Relaxed structures from a DFT study of the As vacancy at the As core of the 90° Shockley partial in GaAs (F-43m)

They can include metastable forms and reference structures, such as a clean host or a free molecule. Learned potentials proposed many of the starting structures, and made any amorphous part.

The defect in the dipole's cell (As287Ga288, charge +3), relaxed in r2SCAN:
575
Lattice="19.6274 -19.6999 0.0151 21.968 19.6999 -0.0305 0 0 16.0337" pbc="T T T"
As 10.977 -10.261 0.012
As 17.966 -10.252 0.005
As 24.874 -10.235 0.008
Ga 20.288 -9.432 0.007
Ga 27.175 -9.442 0.002
As 20.33 -6.973 0.011
As 27.196 -6.996 0.021
Ga 29.496 -6.23 0.045
Ga 8.602 -6.127 0.01
Ga 15.706 -6.148 0.003
Ga 22.647 -6.146 0.012
As 8.511 -3.664 0.013
As 15.833 -3.689 0.003
As 22.778 -3.688 0.014
Ga 18.196 -2.874 0.01
Ga 25.096 -2.848 0.01
As 3.456 -0.415 0.049
As 18.535 -0.429 0.011
Ga 20.865 0.427 -0.001
As 21.141 2.874 0.008
As 28.134 2.851 0.009
As 14.348 2.997 0.003
Ga 16.642 3.744 0.005
Ga 23.47 3.714 0.011
As 30.59 6.095 0.022
As 16.709 6.177 0.01
As 23.58 6.168 0.006
Ga 32.925 6.949 -0.011
Ga 19.004 6.989 0.003
Ga 25.907 6.987 0.012
As 12.129 9.409 -0.006
As 19.025 9.436 0.001
As 25.946 9.446 -0.002
Ga 14.429 10.189 0.023
Ga 21.322 10.266 -0.008
Ga 28.274 10.259 0.003
As 21.282 12.722 -0.021
As 28.25 12.726 -0.015
Ga 23.585 13.545 -0.023
As 29.549 -3.78 0.074
Ga 7.892 0.427 0.071
Ga 30.522 3.606 0.076
As 14.409 12.631 0.064
Ga 31.827 -3.045 0.255
Ga 13.904 0.612 0.25
As 32.336 -0.668 0.796
Ga 11.621 0.613 1.348
As 34.673 -0.618 1.717
Ga 12.18 -6.066 1.945
As 12.241 -3.578 1.863
Ga 39.223 0.43 1.9
As 10.962 2.932 1.909
As 21.933 19.275 1.94
As 16.966 -16.817 1.977
Ga 19.274 -15.983 1.994
As 19.161 -13.533 2.002
As 26.038 -13.502 1.992
Ga 14.463 -12.748 2.004
Ga 21.467 -12.711 2.005
As 14.465 -10.265 2.003
As 21.435 -10.258 2.009
As 28.302 -10.261 2
Ga 30.613 -9.522 2.014
Ga 9.815 -9.398 2.021
Ga 16.801 -9.436 2.011
Ga 23.736 -9.431 2.014
As 30.607 -7.097 2.026
As 16.844 -6.968 2.02
As 23.766 -6.98 2.017
As 9.83 -6.905 2.01
Ga 19.182 -6.155 2.017
Ga 26.068 -6.171 2.02
As 5.024 -3.672 2.013
As 19.312 -3.694 2.026
As 26.155 -3.715 2.023
Ga 35.105 -3.03 1.984
Ga 21.65 -2.857 2.015
Ga 14.68 -2.828 1.988
As 28.723 -0.463 2.004
As 21.961 -0.408 2.011
Ga 4.628 0.432 2.048
Ga 17.494 0.422 2.031
Ga 24.309 0.437 1.976
As 4.231 2.876 1.992
As 17.715 2.871 2.012
As 24.62 2.881 2.014
Ga 34.131 3.567 1.98
Ga 20.022 3.702 2.014
Ga 26.985 3.686 2.026
Ga 6.483 3.763 1.963
Ga 13.211 3.818 1.986
As 34.092 6.068 1.98
As 13.266 6.234 2.01
As 20.128 6.155 2.008
As 27.077 6.15 2.014
Ga 29.426 6.943 2.033
Ga 8.696 7.01 1.956
Ga 15.576 6.974 2.013
Ga 22.435 6.991 2.009
As 15.583 9.409 2.021
As 22.472 9.448 1.999
As 29.461 9.43 2.006
Ga 17.872 10.238 2.002
Ga 24.785 10.276 1.999
As 17.832 12.688 1.989
As 24.761 12.736 1.986
Ga 20.117 13.528 1.98
Ga 27.08 13.565 1.991
As 19.998 15.984 1.952
Ga 22.28 16.82 1.956
Ga 32.893 -6.33 2.113
Ga 28.451 -2.919 2.055
Ga 7.345 -2.808 2.055
As 15.185 -0.408 2.073
As 31.679 2.762 2.118
As 32.872 -3.903 2.235
As 7.019 -0.353 2.197
Ga 30.957 0.407 2.491
As 11.769 -0.373 3.682
Ga 35.716 0.424 3.824
Ga 11.177 -2.772 3.92
As 38.087 -0.429 3.877
Ga 9.851 3.808 3.94
As 20.428 -16.821 3.997
Ga 22.718 -15.986 4.008
As 15.674 -13.541 4
As 22.609 -13.54 4.01
Ga 17.997 -12.715 4.006
Ga 24.899 -12.718 4.01
As 10.982 -10.263 4.017
As 17.971 -10.258 4.011
As 24.86 -10.275 4.015
Ga 27.154 -9.482 4.008
Ga 13.306 -9.392 3.999
Ga 20.289 -9.439 4.014
As 20.328 -6.982 4.018
As 27.153 -7.049 4.019
As 13.328 -6.903 3.984
Ga 29.46 -6.344 4.023
Ga 22.639 -6.153 4.02
Ga 15.686 -6.117 4.022
Ga 8.674 -6.017 4.02
As 29.454 -3.928 4.02
As 36.246 -3.771 4
As 22.755 -3.698 4.023
As 15.784 -3.648 4.037
As 8.695 -3.505 4.025
Ga 3.784 -2.881 4.003
Ga 18.168 -2.856 4.028
Ga 25.064 -2.872 4.022
As 3.433 -0.425 4
As 25.328 -0.419 4.018
Ga 1.102 0.428 3.963
Ga 20.865 0.426 4.043
Ga 27.622 0.411 3.97
As 28.135 2.834 4.046
As 14.29 2.879 3.974
As 21.146 2.875 4.02
As 35.413 2.86 3.959
As 7.568 2.991 3.988
Ga 16.59 3.684 4.013
Ga 23.476 3.713 4.016
Ga 37.751 3.704 3.951
As 16.686 6.134 4.015
As 9.841 6.234 3.954
As 23.589 6.172 4.012
Ga 32.937 6.946 3.993
Ga 12.135 7.009 4.014
Ga 18.985 6.962 4.011
Ga 25.917 6.999 4.01
As 12.13 9.433 4.019
As 19.014 9.414 4.002
As 25.965 9.466 4.002
Ga 14.443 10.172 4.035
Ga 21.311 10.253 4.001
Ga 28.297 10.3 4.001
As 21.273 12.71 3.985
As 28.305 12.785 3.99
Ga 16.695 13.477 4.003
Ga 23.574 13.536 3.984
As 23.453 15.992 3.964
Ga 18.858 16.819 3.955
As 18.511 -0.41 4.081
Ga 14.072 0.416 4.071
Ga 30.554 3.62 4.114
As 30.591 6.103 4.063
As 14.436 12.599 4.064
Ga 31.665 -3.061 4.219
Ga 8.046 0.607 4.262
As 31.134 -0.66 4.764
Ga 10.315 0.607 5.349
As 28.856 -0.617 5.82
As 34.817 -0.478 5.867
Ga 39.253 0.428 5.898
As 10.939 2.925 5.92
As 21.975 19.285 5.944
As 16.959 -16.82 5.99
Ga 19.27 -15.989 6.003
As 19.158 -13.537 6.013
As 26.037 -13.502 6.027
Ga 14.513 -12.697 6.006
Ga 21.464 -12.717 6.017
As 21.43 -10.264 6.021
As 28.305 -10.26 6.012
As 14.488 -10.231 6.001
Ga 30.609 -9.495 6.037
Ga 9.819 -9.398 6.021
Ga 16.82 -9.422 6.014
Ga 23.73 -9.441 6.017
As 30.607 -7.065 6.043
As 16.859 -6.962 6.014
As 23.755 -6.992 6.025
As 9.831 -6.906 6.022
Ga 19.193 -6.15 6.022
Ga 26.058 -6.204 6.024
Ga 12.179 -6.063 6.007
As 26.123 -3.757 6.031
As 4.997 -3.696 6.003
As 19.321 -3.693 6.025
As 12.234 -3.571 6.008
Ga 28.414 -3.021 5.992
Ga 21.657 -2.861 6.033
Ga 35.096 -2.945 5.983
Ga 7.311 -2.829 6.008
As 21.982 -0.413 6.047
Ga 4.465 0.433 6.03
Ga 24.302 0.449 6.038
As 4.223 2.886 6
As 17.698 2.864 6.024
As 24.612 2.891 6.029
Ga 13.23 3.721 5.983
Ga 20.015 3.691 6.022
Ga 26.965 3.709 6.014
Ga 34.241 3.701 6.004
Ga 6.489 3.762 6.017
As 20.122 6.149 6.018
As 13.254 6.164 6.004
As 27.071 6.168 6.021
As 34.158 6.159 5.992
Ga 15.559 6.943 6.02
Ga 8.701 7.003 5.974
Ga 22.433 6.982 6.015
Ga 29.411 6.983 6.032
As 15.585 9.378 6.028
As 22.467 9.441 6.007
As 29.455 9.456 6.014
Ga 17.875 10.215 6.007
Ga 24.782 10.264 6.004
As 17.849 12.662 5.993
As 24.749 12.724 5.991
Ga 20.125 13.528 5.988
Ga 27.067 13.545 5.988
As 20.016 15.987 5.962
Ga 22.295 16.827 5.97
Ga 32.906 -6.32 6.067
As 32.892 -3.885 6.123
Ga 14.649 -2.796 6.065
As 6.765 -0.411 6.093
Ga 17.349 0.422 6.09
As 31.916 2.828 6.12
As 14.947 -0.345 6.208
Ga 32.595 0.45 6.345
As 10.185 -0.398 7.675
Ga 35.948 0.397 7.836
Ga 10.828 -2.795 7.919
As 38.236 -0.438 7.939
Ga 9.865 3.777 7.936
As 20.425 -16.82 8.013
Ga 22.716 -15.987 8.021
As 15.683 -13.526 8.014
As 22.617 -13.534 8.022
Ga 18.004 -12.703 8.021
Ga 24.899 -12.676 8.02
As 10.984 -10.249 8.029
As 17.973 -10.244 8.023
As 24.875 -10.234 8.023
Ga 13.319 -9.415 8.01
Ga 20.293 -9.428 8.026
Ga 27.178 -9.44 8.016
As 20.332 -6.969 8.031
As 27.199 -6.992 8.029
As 13.36 -6.941 7.992
Ga 29.504 -6.225 8.04
Ga 8.6 -6.126 8.026
Ga 15.711 -6.143 8.024
Ga 22.649 -6.146 8.033
As 29.557 -3.764 8.022
As 36.254 -3.801 7.962
As 8.508 -3.663 8.028
As 15.839 -3.684 8.026
As 22.776 -3.685 8.041
Ga 3.809 -2.869 8.019
Ga 18.204 -2.87 8.039
Ga 25.098 -2.862 8.038
As 18.55 -0.425 8.045
As 25.521 -0.417 7.983
Ga 1.094 0.425 8.02
Ga 20.885 0.426 8.048
Ga 27.9 0.433 7.963
As 35.459 2.829 7.979
As 7.617 2.891 8
As 21.144 2.875 8.032
As 28.182 2.871 7.999
As 14.35 2.996 8.021
Ga 16.642 3.746 8.025
Ga 23.472 3.712 8.033
Ga 30.576 3.658 8.049
Ga 37.769 3.719 7.981
As 30.601 6.131 8.031
As 9.834 6.207 7.973
As 16.709 6.178 8.029
As 23.581 6.167 8.026
Ga 12.133 6.979 8.006
Ga 19.003 6.99 8.021
Ga 25.908 6.983 8.026
Ga 32.946 6.965 7.998
As 12.129 9.41 8.017
As 19.024 9.437 8.018
As 25.945 9.443 8.015
Ga 14.44 10.163 8.029
Ga 21.321 10.268 8.01
Ga 28.271 10.263 8.019
As 14.433 12.596 8.038
As 21.281 12.724 7.999
As 28.247 12.729 8.002
Ga 16.706 13.453 7.991
Ga 23.584 13.548 7.997
As 23.47 16.005 7.983
Ga 18.871 16.799 7.968
As 3.448 -0.415 8.073
Ga 7.887 0.424 8.08
Ga 31.863 -3.08 8.156
Ga 13.902 0.612 8.272
As 32.508 -0.698 8.576
Ga 11.622 0.614 9.35
As 34.736 -0.614 9.716
As 12.239 -3.575 9.88
Ga 31.005 0.562 9.901
As 10.962 2.931 9.922
As 16.975 -16.814 10.014
Ga 19.282 -15.978 10.021
As 19.167 -13.528 10.024
As 26.039 -13.499 10.011
Ga 14.479 -12.736 10.021
Ga 21.472 -12.704 10.025
As 14.472 -10.257 10.021
As 21.443 -10.25 10.028
As 28.303 -10.253 10.018
Ga 30.609 -9.507 10.033
Ga 9.818 -9.395 10.038
Ga 16.808 -9.429 10.031
Ga 23.745 -9.422 10.031
As 30.604 -7.07 10.042
As 16.853 -6.961 10.04
As 23.782 -6.967 10.035
As 9.831 -6.903 10.026
Ga 26.086 -6.155 10.03
Ga 12.18 -6.063 9.963
Ga 19.192 -6.148 10.04
As 5.021 -3.672 10.032
As 26.195 -3.693 10.046
Ga 35.176 -3.027 9.986
Ga 28.508 -2.923 10.017
Ga 14.679 -2.826 10.007
As 22.035 -0.405 10.046
Ga 24.42 0.429 10.039
Ga 39.243 0.435 9.982
As 4.231 2.878 10.01
As 17.715 2.874 10.031
As 24.64 2.88 10.029
Ga 34.209 3.595 9.986
Ga 20.022 3.706 10.034
Ga 27 3.678 10.033
Ga 6.484 3.764 9.978
Ga 13.209 3.819 10.001
As 27.086 6.145 10.025
As 34.106 6.086 9.996
As 13.266 6.234 10.028
As 20.127 6.159 10.027
Ga 8.697 7.014 9.974
Ga 15.576 6.974 10.034
Ga 22.434 6.993 10.027
Ga 29.428 6.953 10.049
As 15.583 9.409 10.043
As 22.471 9.45 10.017
As 29.461 9.437 10.022
Ga 17.873 10.235 10.023
Ga 24.785 10.275 10.016
As 17.835 12.685 10.015
As 24.76 12.736 10.004
Ga 20.12 13.527 10.005
Ga 27.079 13.565 10.009
As 20.002 15.982 9.987
Ga 22.284 16.82 9.986
As 21.946 19.277 9.992
Ga 32.924 -6.408 10.08
As 32.954 -3.966 10.113
As 19.33 -3.687 10.052
Ga 7.343 -2.809 10.071
Ga 21.675 -2.85 10.051
As 28.83 -0.452 10.078
As 15.184 -0.406 10.092
Ga 4.626 0.434 10.068
Ga 17.492 0.426 10.055
As 31.725 2.847 10.127
As 7.018 -0.354 10.211
As 11.757 -0.37 11.692
Ga 11.172 -2.771 11.936
As 38.015 -0.433 11.924
Ga 35.595 0.393 11.918
As 20.436 -16.817 12.023
Ga 22.725 -15.978 12.028
As 15.668 -13.546 12.023
As 22.617 -13.53 12.029
Ga 17.994 -12.715 12.026
Ga 24.907 -12.705 12.029
As 10.983 -10.264 12.034
As 17.975 -10.256 12.029
As 24.873 -10.256 12.033
Ga 27.169 -9.458 12.028
Ga 13.306 -9.393 12.018
Ga 20.296 -9.433 12.033
As 20.346 -6.974 12.037
As 27.171 -7.012 12.04
As 13.329 -6.903 12
Ga 29.474 -6.288 12.049
Ga 15.687 -6.116 12.04
Ga 22.662 -6.138 12.042
Ga 8.673 -6.02 12.037
As 36.237 -3.774 12.034
As 22.808 -3.681 12.048
As 8.694 -3.508 12.04
Ga 3.786 -2.881 12.025
Ga 18.17 -2.853 12.045
As 3.442 -0.425 12.028
Ga 1.113 0.431 12.004
As 35.399 2.844 11.997
As 14.289 2.881 11.988
As 21.154 2.876 12.032
As 7.571 2.992 12.003
Ga 16.588 3.69 12.03
Ga 23.486 3.713 12.034
Ga 37.746 3.698 11.981
Ga 9.855 3.809 11.953
As 16.684 6.139 12.037
As 9.841 6.235 11.97
As 23.592 6.171 12.025
Ga 32.94 6.945 12.014
Ga 12.135 7.013 12.029
Ga 18.984 6.964 12.029
Ga 25.921 6.995 12.025
As 12.127 9.44 12.034
As 19.013 9.416 12.023
As 25.967 9.463 12.015
Ga 21.31 10.253 12.02
Ga 28.299 10.298 12.021
As 21.273 12.71 12.008
As 28.306 12.783 12.007
Ga 16.691 13.472 12.025
Ga 23.575 13.535 12.005
As 23.455 15.991 11.991
Ga 18.85 16.824 11.985
As 29.465 -3.816 12.066
As 15.785 -3.647 12.053
Ga 31.791 -3.511 12.137
Ga 25.132 -2.845 12.069
As 18.521 -0.408 12.093
As 25.519 -0.405 12.078
Ga 14.062 0.419 12.083
Ga 20.881 0.427 12.052
As 28.138 2.862 12.074
Ga 30.51 3.631 12.139
As 30.597 6.109 12.072
Ga 14.441 10.174 12.057
As 14.426 12.606 12.089
Ga 27.894 0.418 12.181
Ga 8.045 0.608 12.272
Ga 10.322 0.611 13.375
As 34.442 -0.519 13.864
Ga 39.213 0.421 13.925
As 10.94 2.93 13.936
As 16.955 -16.823 14.014
Ga 19.268 -15.986 14.023
As 19.159 -13.533 14.032
As 26.04 -13.499 14.044
Ga 14.485 -12.724 14.026
Ga 21.467 -12.708 14.035
As 14.476 -10.251 14.018
As 21.442 -10.251 14.038
As 28.304 -10.257 14.03
Ga 9.817 -9.402 14.039
Ga 16.81 -9.433 14.03
Ga 23.746 -9.417 14.036
As 16.857 -6.97 14.029
As 23.791 -6.961 14.045
As 9.83 -6.91 14.039
Ga 19.193 -6.153 14.036
Ga 12.177 -6.066 14.024
As 5.002 -3.698 14.021
As 19.327 -3.696 14.036
As 12.231 -3.573 14.021
Ga 21.666 -2.86 14.041
Ga 35.072 -2.922 14.001
Ga 7.317 -2.834 14.025
As 21.999 -0.413 14.045
Ga 4.481 0.438 14.048
Ga 24.331 0.438 14.04
As 4.23 2.889 14.018
As 17.698 2.865 14.037
As 24.615 2.887 14.043
Ga 34.179 3.642 14.026
Ga 13.232 3.724 13.997
Ga 20.017 3.693 14.033
Ga 6.496 3.765 14.035
As 34.121 6.117 14.015
As 13.255 6.167 14.018
As 20.124 6.15 14.032
As 27.07 6.174 14.039
Ga 8.703 7.005 13.99
Ga 15.557 6.953 14.041
Ga 22.435 6.982 14.029
As 22.47 9.439 14.022
As 29.457 9.448 14.031
Ga 17.871 10.218 14.027
Ga 24.784 10.261 14.02
As 17.84 12.666 14.018
As 24.753 12.721 14.007
Ga 20.118 13.53 14.008
Ga 27.071 13.543 14.005
As 20.003 15.989 13.99
Ga 22.285 16.828 13.991
As 21.95 19.286 13.965
Ga 30.605 -9.491 14.052
As 30.592 -7.057 14.068
Ga 32.891 -6.329 14.108
Ga 26.1 -6.142 14.054
As 26.242 -3.682 14.066
Ga 14.645 -2.798 14.078
Ga 28.553 -2.832 14.111
As 29.257 -0.464 14.077
As 6.782 -0.413 14.114
Ga 17.342 0.423 14.094
As 31.81 2.778 14.123
Ga 26.962 3.72 14.061
Ga 29.416 6.971 14.06
As 15.578 9.393 14.057
As 32.874 -3.865 14.214
As 14.94 -0.346 14.218
Ga 32.042 0.341 14.543
As 10.191 -0.4 15.702
Ga 35.754 0.361 15.788
Ga 10.833 -2.799 15.937
As 38.107 -0.437 15.918
Ga 27.863 0.401 15.942
As 20.429 -16.821 16.026
Ga 22.719 -15.986 16.036
As 15.664 -13.542 16.031
As 22.618 -13.533 16.038
Ga 17.989 -12.712 16.036
Ga 24.898 -12.676 16.036
Ga 13.311 -9.425 16.026
As 13.356 -6.949 16.007
As 36.213 -3.789 15.991
Ga 3.812 -2.869 16.033
As 25.477 -0.407 16.014
Ga 1.101 0.425 16.023
As 35.406 2.81 15.998
As 7.62 2.892 16.018
Ga 37.729 3.701 15.992
Ga 9.868 3.778 15.955
As 9.835 6.208 15.989
Ga 12.135 6.978 16.019
Ga 16.687 13.467 16.008
As 23.473 16.003 15.994
Ga 18.833 16.809 15.983
